Relaxed structures: Hf3Mn8Al

One point defect at a time was put into Hf3Mn8Al: Al-on-Mn antisite (next to 6 Mn); Hf vacancy (next to 4 Hf and 12 Mn). The perfect cell has 36 atoms. Its lattice was held, and the atoms relaxed.

Hf3Mn8Al (P3m1), spin-polarized, relaxed in PBEsol:
{"group": "P3m1", "cell": {"a": 4.777, "c": 7.925}, "sites": [["Al", "1c", "2/3", "1/3", 0.8792], ["Hf", "1a", 0, 0, 0.3782], ["Hf", "1a", 0, 0, 0.9999], ["Hf", "1c", "2/3", "1/3", 0.5148], ["Mn", "1b", "1/3", "2/3", 0.4359], ["Mn", "1b", "1/3", "2/3", 0.9416], ["Mn", "3d", 0.1624, 0.3248, 0.6959], ["Mn", "3d", 0.5068, 0.0136, 0.1883]]}

Hf3Mn8Al (P3m1), spin-polarized, relaxed in r2SCAN (doubtful):
{"group": "P3m1", "cell": {"a": 4.805, "c": 8.183}, "sites": [["Al", "1c", "2/3", "1/3", 0.1245], ["Hf", "1a", 0, 0, 0.6257], ["Hf", "1a", 0, 0, 0.998], ["Hf", "1c", "2/3", "1/3", 0.4837], ["Mn", "1b", "1/3", "2/3", 0.0613], ["Mn", "1b", "1/3", "2/3", 0.5599], ["Mn", "3d", 0.1624, 0.3248, 0.3039], ["Mn", "3d", 0.5049, 0.0099, 0.8111]]}

A neutral Al-on-Mn antisite (next to 6 Mn) in Hf3Mn8Al (P3m1), 36-atom cell, spin-polarized, relaxed in PBEsol:
{"group": "P31m", "cell": {"a": 8.274, "c": 7.925}, "sites": [["Al", "1a", 0, 0, 0.9431], ["Al", "3c", 0, 0.6626, 0.8777], ["Hf", "3c", 0, 0.3343, 0.3788], ["Hf", "3c", 0, 0.3361, 0.0019], ["Hf", "3c", 0, 0.665, 0.5138], ["Mn", "1a", 0, 0, 0.4333], ["Mn", "2b", "1/3", "2/3", 0.4372], ["Mn", "2b", "1/3", "2/3", 0.9394], ["Mn", "3c", 0, 0.1742, 0.689], ["Mn", "3c", 0, 0.8235, 0.195], ["Mn", "6d", 0.1619, 0.6666, 0.1879], ["Mn", "6d", 0.1639, 0.4963, 0.6967]]}

A neutral Hf vacancy (next to 4 Hf and 12 Mn) in Hf3Mn8Al (P3m1), 36-atom cell, spin-polarized, relaxed in PBEsol:
{"group": "P31m", "cell": {"a": 8.274, "c": 7.925}, "sites": [["Al", "3c", 0, 0.3306, 0.8758], ["Hf", "1a", 0, 0, 0.0272], ["Hf", "2b", "1/3", "2/3", 0.3795], ["Hf", "2b", "1/3", "2/3", 0.995], ["Hf", "3c", 0, 0.3039, 0.5048], ["Mn", "3c", 0, 0.4809, 0.1858], ["Mn", "3c", 0, 0.656, 0.4355], ["Mn", "3c", 0, 0.6652, 0.9422], ["Mn", "3c", 0, 0.8397, 0.7115], ["Mn", "6d", 0.1689, 0.6631, 0.6906], ["Mn", "6d", 0.1689, 0.3383, 0.1902]]}

A neutral Hf vacancy (next to 4 Hf and 12 Mn) in Hf3Mn8Al (P3m1), 36-atom cell, spin-polarized, relaxed in r2SCAN (doubtful):
{"group": "P31m", "cell": {"a": 8.322, "c": 8.183}, "sites": [["Al", "3c", 0, 0.6616, 0.1288], ["Hf", "1a", 0, 0, 0.987], ["Hf", "2b", "1/3", "2/3", 0.0076], ["Hf", "2b", "1/3", "2/3", 0.6117], ["Hf", "3c", 0, 0.6789, 0.4843], ["Mn", "3c", 0, 0.1685, 0.2968], ["Mn", "3c", 0, 0.3302, 0.058], ["Mn", "3c", 0, 0.3312, 0.5632], ["Mn", "3c", 0, 0.5176, 0.8111], ["Mn", "6d", 0.1694, 0.5046, 0.3061], ["Mn", "6d", 0.1717, 0.3443, 0.8139]]}
